Relaxed crystal structures

Ca4DyO(BO3)3 (Cm), relaxed in r2SCAN+rVV10:
{"group": "Cm", "cell": {"a": 8.031, "b": 15.903, "c": 3.509, "beta": 101.18}, "sites": [["Ca", "4b", 0, 0.112, 0], ["Ca", "4b", 0.1208, 0.3168, 0.3242], ["Dy", "2a", 0.3608, 0, 0.673], ["B", "2a", 0.7317, 0, 0.3718], ["B", "4b", 0.3092, 0.1936, 0.7548], ["O", "2a", 0.1888, 0, 0.0945], ["O", "2a", 0.557, 0, 0.2737], ["O", "4b", 0.1502, 0.1726, 0.5575], ["O", "4b", 0.3184, 0.425, 0.4208], ["O", "4b", 0.3316, 0.2679, 0.9559], ["O", "4b", 0.4456, 0.1405, 0.7474]]}

DyMg4O(BO3)3 (Cm), relaxed in r2SCAN+rVV10:
{"group": "Cm", "cell": {"a": 7.508, "b": 15.26, "c": 3.194, "beta": 100.2}, "sites": [["Mg", "4b", 0, 0.1144, 0], ["Mg", "4b", 0.1465, 0.324, 0.3422], ["Dy", "2a", 0.3446, 0, 0.6562], ["B", "2a", 0.7425, 0, 0.3757], ["B", "4b", 0.3171, 0.1977, 0.7528], ["O", "2a", 0.1481, 0, 0.0699], ["O", "2a", 0.5585, 0, 0.2555], ["O", "4b", 0.1544, 0.1651, 0.549], ["O", "4b", 0.3311, 0.4216, 0.4335], ["O", "4b", 0.321, 0.2788, 0.9376], ["O", "4b", 0.4725, 0.1486, 0.7686]]}

Ba4DyO(BO3)3 (Cm), relaxed in r2SCAN+rVV10:
{"group": "Cm", "cell": {"a": 8.826, "b": 17.213, "c": 3.802, "beta": 100.48}, "sites": [["Ba", "4b", 0, 0.1082, 0], ["Ba", "4b", 0.0998, 0.3196, 0.3044], ["Dy", "2a", 0.3674, 0, 0.6655], ["B", "2a", 0.7189, 0, 0.3798], ["B", "4b", 0.2997, 0.1895, 0.7336], ["O", "2a", 0.2238, 0, 0.1201], ["O", "2a", 0.5584, 0, 0.3121], ["O", "4b", 0.1505, 0.1767, 0.5644], ["O", "4b", 0.3004, 0.4312, 0.414], ["O", "4b", 0.3397, 0.259, 0.9041], ["O", "4b", 0.41, 0.1315, 0.7278]]}

Sr4LaO(BO3)3 (Cm), relaxed in r2SCAN+rVV10:
{"group": "Cm", "cell": {"a": 8.419, "b": 16.57, "c": 3.804, "beta": 101.94}, "sites": [["Sr", "4b", 0, 0.1125, 0], ["Sr", "4b", 0.1175, 0.3167, 0.3271], ["La", "2a", 0.3603, 0, 0.6717], ["B", "2a", 0.7344, 0, 0.3728], ["B", "4b", 0.3102, 0.1924, 0.7561], ["O", "2a", 0.1952, 0, 0.0943], ["O", "2a", 0.5662, 0, 0.2841], ["O", "4b", 0.1594, 0.1695, 0.5671], ["O", "4b", 0.3185, 0.4279, 0.4175], ["O", "4b", 0.3285, 0.2636, 0.9478], ["O", "4b", 0.4441, 0.144, 0.7494]]}

BiCd4O(BO3)3 (Cm), relaxed in r2SCAN+rVV10:
{"group": "Cm", "cell": {"a": 7.976, "b": 15.721, "c": 3.519, "beta": 99.66}, "sites": [["Bi", "2a", 0.0046, 0, -0.0085], ["Cd", "4b", 0.1478, 0.3854, 0.3432], ["Cd", "4b", 0.2712, 0.1818, 0.6436], ["B", "2a", 0.3856, 0, 0.7196], ["B", "4b", 0.459, 0.3015, 0.0953], ["O", "2a", 0.2129, 0, 0.5882], ["O", "2a", 0.8169, 0, 0.4227], ["O", "4b", 0.0988, 0.1461, 0.0782], ["O", "4b", 0.3009, 0.3229, 0.9], ["O", "4b", 0.4805, 0.2307, 0.3231], ["O", "4b", 0.4692, 0.0766, 0.7822]]}

Ca4BiO(BO3)3 (Cm), relaxed in r2SCAN+rVV10:
{"group": "Cm", "cell": {"a": 8.146, "b": 16.002, "c": 3.542, "beta": 100.71}, "sites": [["Ca", "4b", 0, 0.1151, 0], ["Ca", "4b", 0.1235, 0.3214, 0.3362], ["Bi", "2a", 0.3573, 0, 0.6708], ["B", "2a", 0.7423, 0, 0.3778], ["B", "4b", 0.304, 0.1974, 0.7541], ["O", "2a", 0.1775, 0, 0.0894], ["O", "2a", 0.5699, 0, 0.2751], ["O", "4b", 0.1503, 0.1743, 0.5521], ["O", "4b", 0.3262, 0.4253, 0.4278], ["O", "4b", 0.319, 0.2724, 0.9447], ["O", "4b", 0.4428, 0.1465, 0.7608]]}

Sr4TmO(BO3)3 (Cm), relaxed in r2SCAN+rVV10:
{"group": "Cm", "cell": {"a": 8.389, "b": 16.491, "c": 3.625, "beta": 101.04}, "sites": [["Sr", "4b", 0, 0.1097, 0], ["Sr", "4b", 0.1078, 0.3176, 0.3093], ["Tm", "2a", 0.3672, 0, 0.6778], ["B", "2a", 0.7231, 0, 0.3697], ["B", "4b", 0.3027, 0.191, 0.7457], ["O", "2a", 0.2115, 0, 0.1097], ["O", "2a", 0.5547, 0, 0.2823], ["O", "4b", 0.1471, 0.1757, 0.5623], ["O", "4b", 0.308, 0.4281, 0.4139], ["O", "4b", 0.3367, 0.2625, 0.9397], ["O", "4b", 0.425, 0.1345, 0.7322]]}
